Relaxed structures from a DFT study of these cases:
- an inhibitor layer of HCOOH (bound by HCOOH → CHO2* + ½ H2) on bare TiN(100)
- a full inhibitor layer of HCOOH (bound by HCOOH → CHO2* + ½ H2) on bare TiN(100)

They can include metastable forms and reference structures, such as a clean host or a free molecule. Learned potentials proposed many of the starting structures, and made any amorphous part.

A slab (C9H9N80O18Ti80), relaxed in r2SCAN+rVV10 with the first 80 atoms held:
196
Lattice="13.3585 0 0 0 13.3585 0 0 0 22.5" pbc="T T F"
N 0 0 6
N 6.679 0 6
Ti 4.676 0.668 6
Ti 11.355 0.668 6
N 2.672 1.336 6
N 9.351 1.336 6
Ti 0.668 2.004 6
Ti 7.347 2.004 6
N 5.343 2.672 6
N 12.023 2.672 6
Ti 3.34 3.34 6
Ti 10.019 3.34 6
N 1.336 4.008 6
N 8.015 4.008 6
Ti 6.011 4.676 6
Ti 12.691 4.676 6
N 4.008 5.343 6
N 10.687 5.343 6
Ti 2.004 6.011 6
Ti 8.683 6.011 6
N 0 6.679 6
N 6.679 6.679 6
Ti 4.676 7.347 6
Ti 11.355 7.347 6
N 2.672 8.015 6
N 9.351 8.015 6
Ti 0.668 8.683 6
Ti 7.347 8.683 6
N 5.343 9.351 6
N 12.023 9.351 6
Ti 3.34 10.019 6
Ti 10.019 10.019 6
N 1.336 10.687 6
N 8.015 10.687 6
Ti 6.011 11.355 6
Ti 12.691 11.355 6
N 4.008 12.023 6
N 10.687 12.023 6
Ti 2.004 12.691 6
Ti 8.683 12.691 6
Ti 0 0 8.112
Ti 6.679 0 8.112
N 4.676 0.668 8.112
N 11.355 0.668 8.112
Ti 2.672 1.336 8.112
Ti 9.351 1.336 8.112
N 0.668 2.004 8.112
N 7.347 2.004 8.112
Ti 5.343 2.672 8.112
Ti 12.023 2.672 8.112
N 3.34 3.34 8.112
N 10.019 3.34 8.112
Ti 1.336 4.008 8.112
Ti 8.015 4.008 8.112
N 6.011 4.676 8.112
N 12.691 4.676 8.112
Ti 4.008 5.343 8.112
Ti 10.687 5.343 8.112
N 2.004 6.011 8.112
N 8.683 6.011 8.112
Ti 0 6.679 8.112
Ti 6.679 6.679 8.112
N 4.676 7.347 8.112
N 11.355 7.347 8.112
Ti 2.672 8.015 8.112
Ti 9.351 8.015 8.112
N 0.668 8.683 8.112
N 7.347 8.683 8.112
Ti 5.343 9.351 8.112
Ti 12.023 9.351 8.112
N 3.34 10.019 8.112
N 10.019 10.019 8.112
Ti 1.336 10.687 8.112
Ti 8.015 10.687 8.112
N 6.011 11.355 8.112
N 12.691 11.355 8.112
Ti 4.008 12.023 8.112
Ti 10.687 12.023 8.112
N 2.004 12.691 8.112
N 8.683 12.691 8.112
N 13.356 -0.001 10.229
Ti 4.666 0.671 10.224
Ti 11.329 0.653 10.209
N 2.675 1.339 10.249
N 9.348 1.333 10.249
Ti 0.694 2.019 10.209
Ti 7.357 2.001 10.224
N 12.025 2.673 10.229
Ti 3.348 3.345 10.227
Ti 10.005 3.345 10.213
Ti 6.023 4.671 10.225
Ti 12.699 4.698 10.233
Ti 2.009 6.003 10.231
Ti 8.688 6.017 10.23
Ti 11.359 7.348 10.236
Ti 4.674 7.352 10.228
Ti 0.664 8.682 10.236
Ti 7.349 8.679 10.228
Ti 3.335 10.014 10.23
Ti 10.014 10.027 10.231
Ti 12.682 11.332 10.233
Ti 6 11.36 10.225
Ti 2.017 12.686 10.213
Ti 8.674 12.685 10.227
N 6.673 0.003 10.256
N 5.349 2.669 10.256
N 1.34 4.011 10.255
N 8.017 4.009 10.253
N 4.016 5.344 10.258
N 10.691 5.344 10.259
N 0.005 6.683 10.265
N 6.68 6.678 10.258
N 2.668 8.013 10.261
N 9.354 8.017 10.261
N 12.018 9.347 10.265
N 5.343 9.352 10.258
N 1.332 10.686 10.259
N 8.007 10.686 10.258
N 4.006 12.021 10.253
N 10.682 12.019 10.255
Ti 12.03 2.675 12.203
Ti 13.351 13.355 12.203
N 4.646 0.661 12.294
N 11.382 0.681 12.294
N 0.64 1.991 12.294
N 7.377 2.01 12.294
N 3.371 3.345 12.301
N 10.043 3.31 12.287
N 6.035 4.649 12.292
N 2.025 5.984 12.296
N 8.679 6.031 12.304
N 11.369 7.32 12.303
N 4.666 7.368 12.3
N 0.654 8.71 12.303
N 7.357 8.662 12.3
N 3.344 9.999 12.304
N 9.998 10.046 12.296
N 5.988 11.381 12.292
N 1.98 12.72 12.287
N 8.652 12.685 12.3
Ti 6.664 0.008 12.366
Ti 2.657 1.349 12.357
Ti 9.365 1.323 12.357
Ti 5.359 2.664 12.366
Ti 1.344 3.996 12.37
Ti 8.038 4 12.364
N 12.696 4.662 12.37
Ti 4.027 5.338 12.368
Ti 10.694 5.334 12.375
Ti 0.005 6.666 12.384
Ti 6.682 6.676 12.37
Ti 2.669 8.014 12.374
Ti 9.354 8.016 12.374
Ti 5.341 9.354 12.37
Ti 12.017 9.364 12.384
Ti 1.329 10.697 12.375
Ti 7.996 10.693 12.368
N 12.686 11.369 12.371
Ti 3.985 12.03 12.364
Ti 10.679 12.034 12.37
O 6.5 0.319 14.393
O 9.528 1.03 14.401
O 2.495 1.642 14.401
O 5.523 2.353 14.394
O 1.524 3.679 14.407
O 8.342 4.147 14.393
O 10.37 5.135 14.404
O 4.354 5.478 14.393
O 6.361 6.506 14.393
O 0.344 6.833 14.401
O 2.356 7.853 14.395
O 9.667 8.177 14.395
O 11.679 9.197 14.401
O 5.662 9.524 14.393
O 7.669 10.552 14.393
O 1.653 10.895 14.404
O 3.681 11.883 14.393
O 10.499 12.351 14.407
C 6.011 1.336 14.952
C 2.045 2.677 14.961
C 9.348 4.65 14.957
C 5.361 5.986 14.951
C 1.35 7.344 14.957
C 10.673 8.686 14.957
C 6.662 10.044 14.951
C 2.675 11.38 14.957
C 9.978 13.353 14.961
H 6.01 1.335 16.051
H 2.107 2.705 16.058
H 9.335 4.665 16.056
H 5.367 5.975 16.05
H 1.351 7.346 16.056
H 10.671 8.684 16.056
H 6.656 10.056 16.05
H 2.688 11.365 16.056
H 9.916 13.325 16.058
